Relaxed crystal structures

NOF (P212121), relaxed in r2SCAN+D4:
{"group": "P2_12_12_1", "cell": {"a": 3.939, "b": 4.199, "c": 10.212}, "sites": [["N", "4a", 0.1759, -0.0101, 0.0914], ["O", "4a", 0.0967, 0.0458, 0.6535], ["F", "4a", 0.0084, 0.3465, 0.1233]]}

YOF (R-3m), relaxed in r2SCAN+D4:
{"group": "R-3m", "cell": {"a": 3.79, "c": 18.862}, "sites": [["Y", "6c", 0, 0, 0.2416], ["O", "6c", 0, 0, 0.1212], ["F", "6c", 0, 0, 0.3695]]}

Si2ON2 (Cmc21), relaxed in r2SCAN+D4:
{"group": "Cmc2_1", "cell": {"a": 8.864, "b": 5.48, "c": 4.842}, "sites": [["Si", "8b", 0.1763, 0.1516, 0.2815], ["N", "8b", 0.2166, 0.1246, 0.6272], ["O", "4a", 0, 0.2157, 0.2275]]}

TiNF (I41md), relaxed in r2SCAN+D4:
{"group": "I4_1md", "cell": {"a": 3.864, "c": 9.88}, "sites": [["Ti", "4a", 0, 0, 0], ["N", "4a", 0, 0, 0.1808], ["F", "4a", 0, 0, 0.7394]]}

TiNF (P4/nmm), relaxed in r2SCAN+D4:
{"group": "P4/nmm", "origin": 2, "cell": {"a": 2.893, "c": 8.122}, "sites": [["Ti", "2c", 0.25, 0.25, 0.1578], ["N", "2c", 0.25, 0.25, 0.8764], ["F", "2c", 0.25, 0.25, 0.3724]]}

TiNF (P4/nmm), relaxed in r2SCAN+D4:
{"group": "P4/nmm", "origin": 2, "cell": {"a": 3.469, "c": 5.002}, "sites": [["Ti", "2c", 0.25, 0.25, 0.1913], ["N", "2a", 0.75, 0.25, 0], ["F", "2b", 0.75, 0.25, 0.5]]}

TiNF (P4/nmm), relaxed in r2SCAN+D4:
{"group": "P4/nmm", "origin": 2, "cell": {"a": 3.76, "c": 4.862}, "sites": [["Ti", "2c", 0.25, 0.25, 0.1385], ["N", "2a", 0.75, 0.25, 0], ["F", "2c", 0.25, 0.25, 0.5063]]}

Cd2OF2 (P-4m2), relaxed in r2SCAN+D4:
{"group": "P-4m2", "cell": {"a": 3.632, "c": 5.45}, "sites": [["Cd", "2g", 0, 0.5, 0.24], ["O", "1a", 0, 0, 0], ["F", "1d", 0, 0, 0.5], ["F", "1c", 0.5, 0.5, 0.5]]}

Cd2OF2 (I-42d), relaxed in r2SCAN+D4:
{"group": "I-42d", "cell": {"a": 5.646, "c": 9.265}, "sites": [["Cd", "8d", 0.1976, 0.25, 0.125], ["O", "4a", 0, 0, 0], ["F", "8c", 0, 0, 0.3237]]}

ZrNF (P21/c), relaxed in r2SCAN+D4:
{"group": "P2_1/c", "cell": {"a": 5.36, "b": 5.313, "c": 5.384, "beta": 99.83}, "sites": [["Zr", "4e", 0.3203, 0.0216, 0.2158], ["F", "4e", 0.0494, 0.3286, 0.3404], ["N", "4e", 0.4622, 0.7527, 0.4907]]}

GaOF (Pmn21), relaxed in r2SCAN+D4:
{"group": "Pmn2_1", "cell": {"a": 3.04, "b": 4.466, "c": 4.592}, "sites": [["Ga", "2a", 0, 0.2989, 0], ["O", "2a", 0, 0.5556, 0.3197], ["F", "2a", 0, 0.9478, 0.7201]]}

GaOF (Pmn21), relaxed in r2SCAN:
{"group": "Pmn2_1", "cell": {"a": 3.042, "b": 4.485, "c": 4.606}, "sites": [["Ga", "2a", 0, 0.2991, 0], ["O", "2a", 0, 0.5561, 0.3191], ["F", "2a", 0, 0.9473, 0.7191]]}

GaOF (Pna21), relaxed in r2SCAN+D4:
{"group": "Pna2_1", "cell": {"a": 5.182, "b": 5.334, "c": 4.361}, "sites": [["Ga", "4a", 0.292, 0.9027, 0.985], ["O", "4a", 0.3862, 0.1321, 0.2952], ["F", "4a", 0.0732, 0.1358, 0.7698]]}

GaOF (P41212), relaxed in r2SCAN+D4:
{"group": "P4_12_12", "cell": {"a": 4.817, "c": 5.642}, "sites": [["Ga", "4a", 0.0595, 0.0595, 0], ["O", "4a", 0.3314, 0.3314, 0], ["F", "4a", 0.6939, 0.6939, 0]]}
